Relaxed point defects in Cd4B6O13 (I-43m)

Each is one defect in a periodic cell, named by the atoms that it adds and removes. Nearby atoms may have rearranged, and its site needn't be the most stable one. Unless it was free, the lattice is the bulk crystal's, which may come from another functional.

One O vacancy (B24Cd16O51, charge +2), loosely relaxed in r2SCAN:
91
Lattice="-7.8064 -7.8064 0 -7.8064 0 -7.8064 0 -7.8064 -7.8064" pbc="T T T"
Cd -14.35 -14.349 -14.465
Cd -9.045 -9.042 -14.388
Cd -10.451 -12.952 -12.931
Cd -12.953 -10.45 -12.932
O -8.931 -8.929 -12.19
O -11.719 -11.719 -11.712
B -7.826 -9.775 -11.712
B -9.777 -7.825 -11.713
B -5.615 -8.142 -11.611
B -8.143 -5.616 -11.609
O -6.688 -8.882 -11.198
O -8.886 -6.687 -11.196
O -4.993 -7.358 -10.659
O -7.36 -4.99 -10.658
O -8.276 -10.55 -10.563
O -10.555 -8.275 -10.566
Cd -12.936 -12.931 -10.457
Cd -10.479 -10.477 -10.471
B -7.799 -11.705 -9.762
B -11.708 -7.801 -9.762
B -3.846 -7.816 -9.733
B -7.817 -3.846 -9.732
Cd -9.032 -14.363 -9.067
Cd -14.365 -9.03 -9.067
O -6.649 -11.232 -8.956
Cd -6.586 -9.065 -8.951
O -4.383 -8.934 -8.954
O -11.234 -6.654 -8.952
O -3.435 -6.652 -8.976
Cd -9.066 -6.583 -8.951
O -6.649 -3.435 -8.978
O -8.933 -12.173 -8.942
O -12.174 -8.94 -8.948
O -8.932 -4.382 -8.949
O -10.514 -10.515 -8.271
O -5.091 -5.091 -8.302
B -9.752 -11.699 -7.823
B -5.837 -11.695 -7.814
B -11.699 -9.752 -7.825
B -3.899 -9.752 -7.798
O -7.81 -7.811 -7.758
B -3.917 -5.859 -7.831
B -11.695 -5.838 -7.812
B -9.754 -3.898 -7.795
B -5.86 -3.916 -7.832
O -2.792 -5.018 -7.385
O -5.017 -2.793 -7.385
O -5.054 -10.548 -7.326
O -10.548 -5.055 -7.326
O -6.658 -12.189 -6.665
O -3.419 -8.931 -6.67
O -12.19 -6.655 -6.66
O -4.359 -6.647 -6.663
O -6.649 -4.358 -6.664
O -8.935 -3.417 -6.665
O -8.965 -11.279 -6.624
Cd -9.072 -9.072 -6.568
O -11.278 -8.962 -6.63
Cd -6.56 -6.558 -6.546
B -7.793 -11.711 -5.871
B -11.709 -7.793 -5.872
B -3.897 -7.801 -5.856
B -7.803 -3.897 -5.856
Cd -2.763 -5.133 -5.243
Cd -5.135 -2.764 -5.242
O -5.035 -8.269 -5.051
O -0.417 -5.19 -5.105
O -8.269 -5.038 -5.054
O -5.184 -0.422 -5.104
O -7.347 -10.639 -4.998
O -10.634 -7.347 -5.001
O -2.746 -7.31 -5.031
O -7.311 -2.747 -5.029
O -8.945 -8.946 -4.393
O -6.657 -6.657 -4.37
B -7.815 -9.753 -3.898
B -9.752 -7.815 -3.899
B -5.851 -7.802 -3.907
B -7.803 -5.85 -3.909
O -3.898 -3.9 -3.917
O -6.655 -8.959 -3.45
O -8.959 -6.655 -3.449
O -5.045 -7.334 -2.758
O -7.335 -5.04 -2.762
Cd -5.148 -5.147 -2.666
O -0.493 -2.724 -2.73
O -2.726 -0.493 -2.733
Cd -2.683 -2.682 -2.647
O -5.035 -5.036 -0.471
O -2.769 -2.768 -0.466
O -7.797 -7.798 0

One Cd vacancy (B24Cd15O52, charge -2), relaxed in r2SCAN:
91
Lattice="-7.8064 -7.8064 0 -7.8064 0 -7.8064 0 -7.8064 -7.8064" pbc="T T T"
Cd -8.984 -8.982 -14.379
Cd -10.521 -12.975 -12.976
Cd -12.973 -10.521 -12.973
O -8.984 -8.984 -12.188
O -6.623 -6.625 -12.18
B -5.876 -7.759 -11.757
B -7.757 -5.877 -11.759
O -11.703 -11.707 -11.705
B -7.814 -9.755 -11.712
B -9.755 -7.813 -11.713
O -6.691 -8.927 -11.254
O -8.926 -6.692 -11.253
O -8.281 -10.555 -10.555
O -10.559 -8.28 -10.559
Cd -12.974 -12.974 -10.519
Cd -10.473 -10.473 -10.47
O -5.054 -7.34 -10.541
O -7.339 -5.052 -10.543
B -7.814 -11.713 -9.755
B -11.714 -7.815 -9.755
B -3.899 -7.798 -9.759
B -7.796 -3.899 -9.76
Cd -6.555 -9.062 -9.062
Cd -9.062 -6.555 -9.061
Cd -8.983 -14.382 -8.981
O -8.984 -12.19 -8.984
Cd -14.383 -8.98 -8.981
O -12.19 -8.986 -8.985
O -3.407 -6.657 -8.951
O -6.654 -3.406 -8.955
O -6.692 -11.255 -8.927
O -4.367 -8.94 -8.94
O -11.254 -6.695 -8.923
O -8.936 -4.367 -8.937
O -10.56 -10.559 -8.281
O -5.058 -5.057 -8.301
B -5.876 -11.758 -7.759
B -9.756 -11.714 -7.814
B -11.714 -9.755 -7.814
B -3.9 -9.76 -7.798
O -7.821 -7.822 -7.822
B -11.757 -5.877 -7.757
B -3.905 -5.857 -7.821
B -9.759 -3.9 -7.797
B -5.858 -3.905 -7.822
O -5.054 -10.542 -7.339
O -10.541 -5.054 -7.34
O -2.784 -5.031 -7.328
O -5.031 -2.784 -7.327
O -8.926 -11.254 -6.692
O -3.408 -8.953 -6.658
O -11.253 -8.925 -6.694
O -4.388 -6.679 -6.678
O -6.681 -4.388 -6.68
O -8.954 -3.407 -6.655
O -6.623 -12.18 -6.624
Cd -9.062 -9.061 -6.554
O -12.179 -6.622 -6.621
Cd -6.583 -6.581 -6.579
B -7.758 -11.76 -5.877
B -11.757 -7.758 -5.876
B -3.905 -7.822 -5.858
B -7.823 -3.906 -5.857
O -7.339 -10.544 -5.053
O -5.057 -8.303 -5.057
O -10.541 -7.34 -5.054
O -8.302 -5.061 -5.061
Cd -2.629 -5.141 -5.14
Cd -5.141 -2.63 -5.138
O -2.785 -7.328 -5.03
O -0.48 -5.009 -5.008
O -7.328 -2.788 -5.027
O -5.002 -0.482 -5.002
O -8.936 -8.937 -4.367
O -6.68 -6.681 -4.386
B -7.796 -9.76 -3.899
B -9.759 -7.797 -3.899
B -5.857 -7.823 -3.905
B -7.823 -5.859 -3.906
O -3.909 -3.912 -3.912
O -6.654 -8.955 -3.406
O -8.954 -6.656 -3.406
O -5.031 -7.327 -2.783
O -7.328 -5.028 -2.787
O -0.478 -2.766 -2.767
O -2.768 -0.479 -2.768
Cd -2.666 -2.667 -2.666
Cd -5.14 -5.139 -2.631
O -5.002 -5.004 -0.481
O -2.768 -2.769 -0.48
O -7.804 -7.804 -0.001

One Cd vacancy (B24Cd15O52, charge -1, atomic moments summing to 0.9 μB), loosely relaxed in r2SCAN:
91
Lattice="-7.8064 -7.8064 0 -7.8064 0 -7.8064 0 -7.8064 -7.8064" pbc="T T T"
Cd -8.995 -8.997 -14.357
Cd -10.509 -12.971 -12.97
Cd -12.957 -10.495 -12.957
O -8.974 -8.976 -12.181
O -6.67 -6.666 -12.193
B -5.867 -7.768 -11.753
B -7.775 -5.863 -11.751
O -11.702 -11.708 -11.706
B -7.813 -9.763 -11.711
B -9.758 -7.812 -11.71
O -6.693 -8.923 -11.248
O -8.924 -6.694 -11.243
O -8.278 -10.554 -10.553
O -10.556 -8.278 -10.556
O -5.057 -7.331 -10.552
O -7.331 -5.052 -10.556
Cd -12.96 -12.961 -10.497
Cd -10.474 -10.47 -10.47
B -7.814 -11.712 -9.763
B -11.71 -7.809 -9.757
B -3.901 -7.799 -9.761
B -7.796 -3.899 -9.762
Cd -6.555 -9.053 -9.054
Cd -8.996 -14.36 -8.996
O -8.977 -12.182 -8.977
Cd -14.352 -8.998 -8.997
O -12.18 -8.976 -8.976
O -3.412 -6.658 -8.953
Cd -9.057 -6.553 -9.045
O -6.652 -3.412 -8.957
O -6.696 -11.249 -8.92
O -4.374 -8.941 -8.94
O -11.247 -6.687 -8.928
O -8.935 -4.37 -8.94
O -10.556 -10.557 -8.277
O -5.054 -5.055 -8.293
B -5.863 -11.754 -7.77
B -9.76 -11.711 -7.813
B -11.71 -9.758 -7.809
B -3.901 -9.762 -7.797
O -7.813 -7.817 -7.817
B -11.751 -5.871 -7.764
B -3.904 -5.858 -7.818
B -9.76 -3.9 -7.799
B -5.857 -3.905 -7.818
O -5.058 -10.553 -7.329
O -10.546 -5.055 -7.337
O -2.774 -5.033 -7.331
O -5.032 -2.777 -7.331
O -6.673 -12.197 -6.67
O -8.921 -11.245 -6.696
O -3.412 -8.955 -6.656
O -11.249 -8.928 -6.686
O -4.378 -6.672 -6.672
O -6.676 -4.38 -6.676
O -8.954 -3.409 -6.656
Cd -9.059 -9.046 -6.554
O -12.185 -6.642 -6.642
Cd -6.573 -6.572 -6.571
B -7.775 -11.753 -5.861
B -11.751 -7.763 -5.872
B -3.903 -7.818 -5.857
B -7.819 -3.907 -5.857
O -7.329 -10.558 -5.053
O -5.054 -8.292 -5.055
O -10.546 -7.339 -5.055
O -8.296 -5.058 -5.057
Cd -2.649 -5.144 -5.143
Cd -5.139 -2.636 -5.144
O -2.774 -7.332 -5.032
O -0.492 -5.009 -5.008
O -7.329 -2.781 -5.028
O -5.008 -0.48 -5.008
O -8.934 -8.94 -4.371
O -6.676 -6.676 -4.378
B -7.795 -9.763 -3.899
B -9.759 -7.8 -3.9
B -5.857 -7.819 -3.904
B -7.82 -5.858 -3.905
O -3.907 -3.907 -3.908
O -6.651 -8.959 -3.412
O -8.954 -6.657 -3.409
O -5.032 -7.331 -2.776
O -7.329 -5.029 -2.779
O -0.473 -2.766 -2.766
O -2.769 -0.477 -2.768
Cd -2.659 -2.662 -2.66
Cd -5.139 -5.146 -2.639
O -5.006 -5.007 -0.483
O -2.77 -2.769 -0.476
O -0.045 -0.056 -0.057

One B vacancy (B23Cd16O52, charge -3), loosely relaxed in r2SCAN:
91
Lattice="-7.8064 -7.8064 0 -7.8064 0 -7.8064 0 -7.8064 -7.8064" pbc="T T T"
Cd -14.263 -14.146 -14.587
Cd -8.92 -9.053 -14.437
Cd -13.061 -10.682 -13.176
Cd -10.511 -12.987 -13.003
O -8.935 -8.883 -12.281
O -6.736 -6.666 -12.221
O -11.754 -11.748 -11.777
B -7.866 -9.738 -11.742
B -9.76 -7.806 -11.711
B -5.932 -7.806 -11.71
B -7.868 -5.875 -11.679
O -6.734 -8.949 -11.199
O -8.939 -6.726 -11.141
O -8.473 -10.627 -10.765
O -10.582 -8.376 -10.633
O -5.069 -7.299 -10.599
Cd -12.987 -12.946 -10.523
Cd -10.604 -10.536 -10.466
O -7.344 -5.039 -10.525
B -7.854 -11.669 -9.914
B -11.652 -7.839 -9.779
B -3.902 -7.747 -9.797
B -7.818 -3.874 -9.73
O -6.709 -11.251 -9.296
Cd -9.01 -14.321 -9.085
O -8.986 -12.157 -8.988
Cd -14.335 -8.994 -9.046
O -4.289 -8.853 -8.997
Cd -8.916 -6.562 -8.982
O -3.419 -6.582 -9.008
O -12.175 -8.996 -8.947
O -11.047 -6.864 -8.886
O -8.949 -4.371 -8.942
O -6.667 -3.395 -8.927
Cd -6.456 -9.268 -8.83
O -10.57 -10.573 -8.274
O -5.041 -5.019 -8.316
B -9.739 -11.71 -7.807
B -11.701 -9.786 -7.778
B -3.86 -9.604 -7.768
O -7.757 -7.872 -7.767
B -11.667 -6.01 -7.847
B -3.894 -5.826 -7.835
B -9.781 -3.904 -7.807
B -5.855 -3.902 -7.808
O -10.536 -5.083 -7.362
O -5.004 -10.22 -7.345
O -2.761 -5.041 -7.34
O -5.044 -2.783 -7.298
O -3.241 -8.748 -6.729
O -4.369 -6.615 -6.667
O -6.669 -4.41 -6.691
O -8.951 -3.437 -6.669
O -8.983 -11.262 -6.629
O -11.225 -9.031 -6.605
O -12.097 -6.76 -6.618
Cd -6.531 -6.619 -6.569
Cd -9.007 -9.095 -6.531
O -6.706 -12.17 -6.317
B -7.818 -3.933 -5.884
B -11.708 -7.865 -5.817
B -3.846 -7.773 -5.836
B -7.853 -11.751 -5.702
O -8.293 -5.11 -5.134
Cd -2.798 -5.078 -5.148
O -7.343 -2.768 -5.09
Cd -5.182 -2.665 -5.091
O -4.976 -8.317 -5.045
O -10.558 -7.374 -5.036
O -2.774 -7.236 -4.985
O -5.067 -0.506 -5.012
O -7.422 -10.526 -4.946
O -0.666 -4.986 -4.852
O -6.646 -6.699 -4.41
O -8.957 -8.937 -4.337
B -7.81 -5.893 -3.966
B -9.758 -7.805 -3.905
B -5.78 -7.807 -3.904
B -7.81 -9.72 -3.844
O -3.948 -3.863 -3.839
O -8.959 -6.674 -3.471
O -6.643 -8.917 -3.399
O -7.42 -5.086 -2.865
O -4.977 -7.296 -2.763
O -2.753 -0.431 -2.775
O -0.486 -2.698 -2.676
Cd -2.704 -2.624 -2.612
Cd -5.254 -4.928 -2.441
O -5.005 -5.394 -0.463
O -2.728 -2.724 -0.447
O -7.758 -7.737 -0.041

One B vacancy (B23Cd16O52, charge -2, atomic moments summing to 0.9 μB), loosely relaxed in r2SCAN:
91
Lattice="-7.8064 -7.8064 0 -7.8064 0 -7.8064 0 -7.8064 -7.8064" pbc="T T T"
Cd -14.236 -14.147 -14.563
Cd -8.903 -9.039 -14.408
Cd -13.059 -10.626 -13.174
Cd -10.507 -12.985 -12.994
O -6.697 -6.67 -12.253
O -8.922 -8.91 -12.237
O -11.777 -11.735 -11.803
B -7.837 -9.743 -11.696
B -9.746 -7.806 -11.712
B -5.883 -7.807 -11.71
B -7.838 -5.869 -11.725
O -6.694 -8.946 -11.167
O -8.928 -6.697 -11.184
O -8.411 -10.578 -10.634
O -10.561 -8.35 -10.615
O -5.037 -7.286 -10.612
O -7.334 -5.023 -10.588
Cd -12.969 -12.924 -10.488
Cd -10.594 -10.51 -10.517
B -7.944 -11.713 -9.804
B -11.65 -7.832 -9.767
B -3.883 -7.748 -9.801
B -7.812 -3.879 -9.758
Cd -14.366 -8.998 -9.059
Cd -9.034 -14.39 -9.045
O -9.087 -12.205 -8.99
O -6.869 -11.331 -8.977
O -12.194 -8.974 -8.955
O -4.271 -8.876 -9.022
Cd -8.903 -6.572 -9.012
O -3.429 -6.589 -8.987
O -8.931 -4.377 -8.955
Cd -6.43 -9.272 -8.857
O -11.043 -6.852 -8.877
O -6.667 -3.408 -8.948
O -10.63 -10.588 -8.312
O -5.073 -5.038 -8.297
B -9.836 -11.71 -7.808
B -11.732 -9.774 -7.802
B -3.835 -9.623 -7.781
O -7.733 -7.872 -7.797
B -11.642 -5.99 -7.835
B -3.924 -5.838 -7.813
B -9.755 -3.903 -7.807
B -5.876 -3.902 -7.808
O -4.991 -10.243 -7.372
O -10.505 -5.084 -7.361
O -2.819 -5.03 -7.303
O -5.077 -2.764 -7.317
O -3.236 -8.76 -6.739
O -4.389 -6.639 -6.661
O -6.672 -4.397 -6.671
O -8.936 -3.429 -6.656
O -6.87 -12.087 -6.639
O -9.087 -11.214 -6.627
O -11.234 -9.024 -6.628
Cd -9.033 -9.029 -6.567
O -12.076 -6.738 -6.594
Cd -6.561 -6.612 -6.554
B -7.814 -3.926 -5.856
B -7.944 -11.704 -5.812
B -11.687 -7.864 -5.814
B -3.843 -7.781 -5.849
O -8.289 -5.1 -5.1
Cd -2.786 -5.104 -5.099
Cd -5.162 -2.687 -5.124
O -7.41 -10.578 -4.988
O -4.97 -8.316 -5.046
O -10.52 -7.379 -5.041
O -2.751 -7.262 -5.006
O -0.603 -5.033 -4.982
O -7.334 -2.784 -5.027
O -5.032 -0.52 -5
O -8.918 -8.935 -4.365
O -6.623 -6.67 -4.379
B -7.796 -9.74 -3.875
B -9.719 -7.805 -3.904
B -5.771 -7.807 -3.904
B -7.797 -5.872 -3.933
O -3.97 -3.88 -3.81
O -6.621 -8.945 -3.429
O -8.92 -6.675 -3.441
O -4.974 -7.295 -2.76
O -7.408 -5.032 -2.822
O -2.716 -0.425 -2.77
O -0.483 -2.708 -2.71
Cd -2.7 -2.625 -2.622
Cd -5.254 -4.986 -2.436
O -4.99 -5.369 -0.438
O -2.701 -2.725 -0.449
O -7.735 -7.74 -0.009

One interstitial O atom (B24Cd16O53, charge -2), loosely relaxed in r2SCAN:
93
Lattice="-7.8064 -7.8064 0 -7.8064 0 -7.8064 0 -7.8064 -7.8064" pbc="T T T"
O -7.913 -7.87 -15.508
Cd -14.439 -14.397 -14.326
Cd -9.245 -9.205 -14.179
Cd -10.548 -12.728 -12.873
Cd -12.77 -10.512 -12.874
O -10.543 -10.511 -12.872
O -8.74 -8.698 -12.087
O -6.746 -6.706 -12.122
B -7.799 -9.71 -11.665
B -9.752 -7.76 -11.665
B -5.849 -7.829 -11.71
B -7.869 -5.81 -11.709
O -11.986 -11.947 -11.429
O -6.537 -9.041 -11.238
O -9.085 -6.496 -11.24
Cd -10.546 -10.507 -10.654
O -5.032 -7.377 -10.585
O -7.418 -4.993 -10.584
O -8.291 -10.473 -10.503
O -10.512 -8.254 -10.5
Cd -5.341 -5.3 -10.276
B -7.825 -11.661 -9.763
B -11.702 -7.787 -9.764
B -3.908 -7.83 -9.766
B -7.87 -3.868 -9.764
O -4.379 -9.044 -9.081
O -9.087 -4.337 -9.081
Cd -9.098 -14.395 -8.981
O -8.947 -12.182 -8.965
Cd -14.441 -9.056 -8.98
Cd -6.58 -9.048 -9.038
O -12.225 -8.907 -8.965
Cd -9.088 -6.54 -9.039
O -6.676 -11.223 -8.939
O -3.495 -6.707 -8.868
O -11.265 -6.635 -8.94
O -6.749 -3.455 -8.866
O -10.569 -10.527 -8.329
O -5.031 -4.991 -8.197
B -9.751 -11.658 -7.841
B -5.851 -11.661 -7.79
B -11.7 -9.71 -7.842
B -3.952 -9.712 -7.816
O -7.78 -7.742 -7.832
B -11.702 -5.81 -7.789
B -9.752 -3.91 -7.815
B -3.907 -5.808 -7.746
B -5.85 -3.867 -7.745
O -5.112 -10.474 -7.322
O -10.516 -5.069 -7.322
O -2.729 -5.006 -7.338
O -5.049 -2.687 -7.337
O -3.533 -8.696 -6.877
O -8.737 -3.49 -6.878
O -6.652 -12.18 -6.669
O -8.912 -11.167 -6.704
O -11.211 -8.869 -6.705
O -12.222 -6.607 -6.666
Cd -9.034 -8.988 -6.579
Cd -6.578 -6.542 -6.523
O -4.376 -6.493 -6.53
O -6.535 -4.339 -6.53
B -7.775 -11.658 -5.865
B -3.953 -7.759 -5.862
B -11.7 -7.733 -5.865
B -7.8 -3.911 -5.863
O -5.119 -8.252 -5.106
Cd -2.682 -5.163 -5.129
O -8.292 -5.071 -5.101
O -0.472 -5.006 -5.08
Cd -5.199 -2.645 -5.126
O -5.048 -0.433 -5.082
O -7.286 -10.528 -5.045
O -2.796 -7.376 -5.015
O -10.57 -7.244 -5.044
O -7.414 -2.75 -5.017
O -8.909 -8.867 -4.402
O -6.678 -6.636 -4.347
B -7.773 -9.71 -3.913
B -5.853 -7.786 -3.913
B -9.751 -7.732 -3.913
B -7.827 -5.81 -3.912
O -3.897 -3.86 -3.909
O -6.65 -8.907 -3.389
O -8.949 -6.607 -3.389
O -4.988 -7.293 -2.822
O -7.331 -4.951 -2.816
O -0.471 -2.688 -2.759
O -2.728 -0.433 -2.759
Cd -5.149 -5.111 -2.659
Cd -2.68 -2.645 -2.607
O -4.992 -4.951 -0.477
O -2.791 -2.749 -0.394

One interstitial O atom (B24Cd16O53, charge -1, atomic moments summing to 0.9 μB), relaxed in r2SCAN:
93
Lattice="-7.8064 -7.8064 0 -7.8064 0 -7.8064 0 -7.8064 -7.8064" pbc="T T T"
O -7.86 -7.82 -15.558
Cd -14.41 -14.368 -14.342
Cd -9.145 -9.107 -14.277
Cd -10.532 -12.841 -12.89
Cd -12.887 -10.497 -12.886
O -10.64 -10.581 -12.793
O -8.811 -8.769 -12.149
O -6.719 -6.678 -12.142
B -7.805 -9.718 -11.681
B -9.759 -7.764 -11.681
B -5.856 -7.813 -11.712
B -7.854 -5.815 -11.713
O -11.924 -11.898 -11.487
O -6.586 -8.996 -11.232
O -9.037 -6.545 -11.232
O -5.028 -7.356 -10.587
O -7.396 -4.984 -10.591
Cd -10.533 -10.492 -10.538
O -8.296 -10.487 -10.524
O -10.528 -8.254 -10.524
Cd -5.3 -5.259 -10.315
B -7.824 -11.662 -9.762
B -11.703 -7.783 -9.763
B -3.904 -7.814 -9.759
B -7.855 -3.863 -9.759
Cd -9.081 -14.37 -9.01
O -8.955 -12.166 -8.961
Cd -14.412 -9.04 -9.009
Cd -6.583 -9.037 -9.034
O -4.384 -8.997 -9.03
O -12.207 -8.917 -8.964
Cd -9.076 -6.546 -9.033
O -9.039 -4.346 -9.032
O -6.677 -11.217 -8.939
O -3.473 -6.681 -8.894
O -11.256 -6.638 -8.936
O -6.722 -3.435 -8.894
O -10.58 -10.539 -8.295
O -5.025 -4.984 -8.219
B -9.755 -11.67 -7.821
B -5.852 -11.662 -7.792
B -11.713 -9.713 -7.822
B -3.934 -9.72 -7.811
O -7.793 -7.756 -7.819
B -11.704 -5.812 -7.791
B -3.903 -5.815 -7.761
B -9.759 -3.895 -7.812
B -5.855 -3.863 -7.761
O -5.089 -10.49 -7.319
O -10.53 -5.049 -7.32
O -2.731 -5.02 -7.329
O -5.062 -2.69 -7.328
O -3.466 -8.77 -6.805
O -8.808 -3.428 -6.808
O -6.654 -12.164 -6.659
O -8.926 -11.18 -6.69
O -11.224 -8.882 -6.692
O -12.206 -6.61 -6.657
Cd -9.042 -8.996 -6.573
O -4.384 -6.544 -6.578
O -6.583 -4.344 -6.576
Cd -6.582 -6.544 -6.537
B -7.795 -11.671 -5.861
B -11.712 -7.752 -5.86
B -3.935 -7.764 -5.855
B -7.803 -3.895 -5.857
O -5.092 -8.256 -5.088
O -8.296 -5.051 -5.088
Cd -2.682 -5.145 -5.128
O -0.481 -5.021 -5.079
Cd -5.185 -2.642 -5.126
O -5.06 -0.44 -5.075
O -7.319 -10.539 -5.034
O -10.578 -7.278 -5.037
O -2.789 -7.342 -5.021
O -7.382 -2.748 -5.021
O -8.923 -8.882 -4.391
O -6.679 -6.637 -4.356
B -7.794 -9.713 -3.901
B -9.755 -7.752 -3.903
B -5.853 -7.783 -3.911
B -7.824 -5.812 -3.911
O -3.905 -3.866 -3.901
O -6.651 -8.917 -3.408
O -8.958 -6.611 -3.407
O -5.008 -7.297 -2.801
O -7.339 -4.967 -2.801
Cd -5.157 -5.115 -2.653
O -0.48 -2.689 -2.745
O -2.734 -0.439 -2.749
Cd -2.681 -2.641 -2.625
O -5.009 -4.969 -0.471
O -2.786 -2.746 -0.427

One interstitial Cd atom (B24Cd17O52, charge +2), loosely relaxed in r2SCAN:
93
Lattice="-7.8064 -7.8064 0 -7.8064 0 -7.8064 0 -7.8064 -7.8064" pbc="T T T"
Cd -14.134 -14.409 -14.397
Cd -9.013 -9.289 -14.395
Cd -10.442 -12.982 -12.968
Cd -12.932 -10.491 -12.928
O -8.953 -8.916 -12.208
O -6.699 -6.665 -12.209
O -11.675 -11.746 -11.732
B -7.816 -9.761 -11.711
B -9.75 -7.805 -11.664
B -5.854 -7.801 -11.712
B -7.809 -5.866 -11.665
O -6.664 -8.952 -11.257
O -8.945 -6.67 -11.196
O -8.286 -10.574 -10.56
O -10.585 -8.305 -10.588
O -5.04 -7.331 -10.562
O -7.309 -5.031 -10.588
Cd -12.931 -12.94 -10.479
Cd -10.482 -10.49 -10.477
B -11.704 -7.807 -9.759
B -7.811 -3.914 -9.759
B -7.812 -11.723 -9.748
B -3.89 -7.803 -9.748
Cd -9.014 -14.407 -9.277
Cd -14.349 -9.077 -9.061
Cd -6.534 -9.08 -9.068
O -11.213 -6.64 -9.008
Cd -9.025 -6.597 -9.004
O -8.984 -4.406 -9.017
O -8.946 -12.22 -8.9
O -6.659 -11.267 -8.942
O -4.347 -8.955 -8.941
O -12.169 -8.928 -8.914
O -3.393 -6.668 -8.902
O -6.695 -3.449 -8.906
O -10.581 -10.601 -8.292
O -5.014 -5.034 -8.293
B -9.749 -11.678 -7.794
B -5.854 -11.725 -7.79
B -11.703 -9.774 -7.794
B -3.89 -9.762 -7.789
O -7.77 -7.845 -7.832
O -0.032 -7.779 -7.769
B -11.657 -5.874 -7.838
B -3.937 -5.867 -7.794
B -9.742 -3.961 -7.841
B -5.841 -3.914 -7.792
O -10.545 -5.071 -7.356
O -5.036 -10.58 -7.315
O -5.054 -2.755 -7.336
O -2.776 -5.034 -7.231
O -6.703 -12.221 -6.655
O -8.952 -11.211 -6.65
O -3.394 -8.915 -6.652
O -12.059 -6.725 -6.71
O -4.404 -6.667 -6.654
O -8.883 -3.561 -6.719
O -11.212 -9.022 -6.627
Cd -9.022 -9.017 -6.581
Cd -6.598 -6.598 -6.579
O -6.586 -4.405 -6.62
Cd -1.292 -6.523 -6.498
B -7.81 -11.68 -5.852
B -11.656 -7.852 -5.86
B -3.936 -7.805 -5.851
B -7.762 -3.962 -5.861
Cd -5.2 -2.614 -5.156
O -10.54 -7.371 -5.062
O -8.246 -5.077 -5.063
O -7.378 -2.762 -5.067
O -5.049 -0.435 -5.068
O -7.311 -10.603 -5.018
O -5.013 -8.306 -5.018
O -2.778 -7.24 -5.017
O -0.566 -5.034 -5.018
Cd -2.872 -4.932 -4.933
O -8.979 -9.027 -4.391
O -6.589 -6.636 -4.39
B -7.81 -9.774 -3.898
B -9.742 -7.854 -3.947
B -5.842 -7.806 -3.899
B -7.762 -5.874 -3.947
O -4.063 -3.745 -3.732
O -8.886 -6.729 -3.546
O -6.693 -8.923 -3.437
O -5.055 -7.349 -2.74
O -7.374 -5.079 -2.749
O -0.459 -2.752 -2.737
O -2.728 -0.437 -2.748
Cd -5.196 -5.169 -2.602
Cd -2.641 -2.615 -2.6
O -5.052 -5.084 -0.423
O -2.723 -2.757 -0.421

One interstitial Cd atom (B24Cd17O52, charge +1, atomic moments summing to 0.7 μB), loosely relaxed in r2SCAN:
93
Lattice="-7.8064 -7.8064 0 -7.8064 0 -7.8064 0 -7.8064 -7.8064" pbc="T T T"
Cd -14.19 -14.458 -14.446
Cd -8.961 -9.233 -14.447
Cd -10.458 -12.966 -12.953
Cd -12.936 -10.486 -12.934
O -8.982 -8.948 -12.204
O -6.668 -6.635 -12.206
O -11.691 -11.731 -11.717
B -7.831 -9.756 -11.711
B -9.753 -7.816 -11.673
B -5.859 -7.786 -11.712
B -7.799 -5.863 -11.674
O -6.685 -8.93 -11.259
O -8.93 -6.685 -11.212
O -10.561 -8.296 -10.563
O -7.318 -5.054 -10.565
Cd -12.936 -12.948 -10.474
O -8.286 -10.561 -10.547
Cd -10.475 -10.485 -10.473
O -5.052 -7.331 -10.55
B -11.694 -7.807 -9.756
B -7.81 -3.923 -9.757
B -7.83 -11.724 -9.742
B -3.89 -7.786 -9.743
Cd -8.961 -14.46 -9.219
Cd -14.304 -9.12 -9.106
Cd -6.53 -9.086 -9.072
O -11.217 -6.641 -8.99
Cd -9.022 -6.597 -9.02
O -8.98 -4.4 -8.996
O -8.98 -12.218 -8.935
O -6.684 -11.272 -8.917
O -12.145 -8.937 -8.923
O -4.343 -8.93 -8.916
O -3.396 -6.635 -8.935
O -6.683 -3.472 -8.919
O -10.561 -10.578 -8.283
O -5.038 -5.055 -8.284
O -15.522 -7.896 -7.882
B -9.753 -11.687 -7.803
B -5.859 -11.725 -7.772
B -11.694 -9.771 -7.794
B -3.89 -9.757 -7.772
O -7.772 -7.844 -7.827
B -11.666 -5.866 -7.821
B -3.928 -5.863 -7.804
B -9.749 -3.95 -7.824
B -5.845 -3.923 -7.792
O -5.051 -10.564 -7.317
O -10.541 -5.075 -7.341
O -5.035 -2.774 -7.338
O -2.806 -5.004 -7.234
O -8.932 -11.227 -6.67
O -12.089 -6.703 -6.69
O -4.388 -6.686 -6.673
O -8.908 -3.528 -6.695
O -6.668 -12.219 -6.622
O -11.217 -9.003 -6.628
Cd -9.023 -9.036 -6.581
O -3.396 -8.948 -6.621
Cd -6.58 -6.595 -6.58
O -6.608 -4.399 -6.622
Cd -1.284 -6.529 -6.514
B -11.667 -7.835 -5.853
B -7.78 -3.951 -5.853
B -7.8 -11.689 -5.848
B -3.927 -7.816 -5.849
Cd -5.2 -2.612 -5.158
O -10.54 -7.355 -5.062
O -8.263 -5.077 -5.063
O -7.318 -10.58 -5.039
O -5.038 -8.297 -5.041
O -2.806 -7.247 -4.989
O -0.563 -5.005 -4.99
O -7.372 -2.773 -5.046
O -5.037 -0.439 -5.048
Cd -2.861 -4.95 -4.942
O -8.979 -9.009 -4.385
O -6.608 -6.636 -4.385
B -7.809 -9.771 -3.908
B -9.749 -7.837 -3.936
B -5.845 -7.806 -3.908
B -7.78 -5.867 -3.937
O -4.056 -3.754 -3.742
O -6.683 -8.933 -3.459
O -8.908 -6.708 -3.514
O -5.036 -7.352 -2.759
O -7.371 -5.06 -2.76
O -0.458 -2.773 -2.759
O -2.748 -0.44 -2.759
Cd -5.198 -5.17 -2.599
Cd -2.64 -2.613 -2.6
O -5.038 -5.062 -0.426
O -2.747 -2.772 -0.427
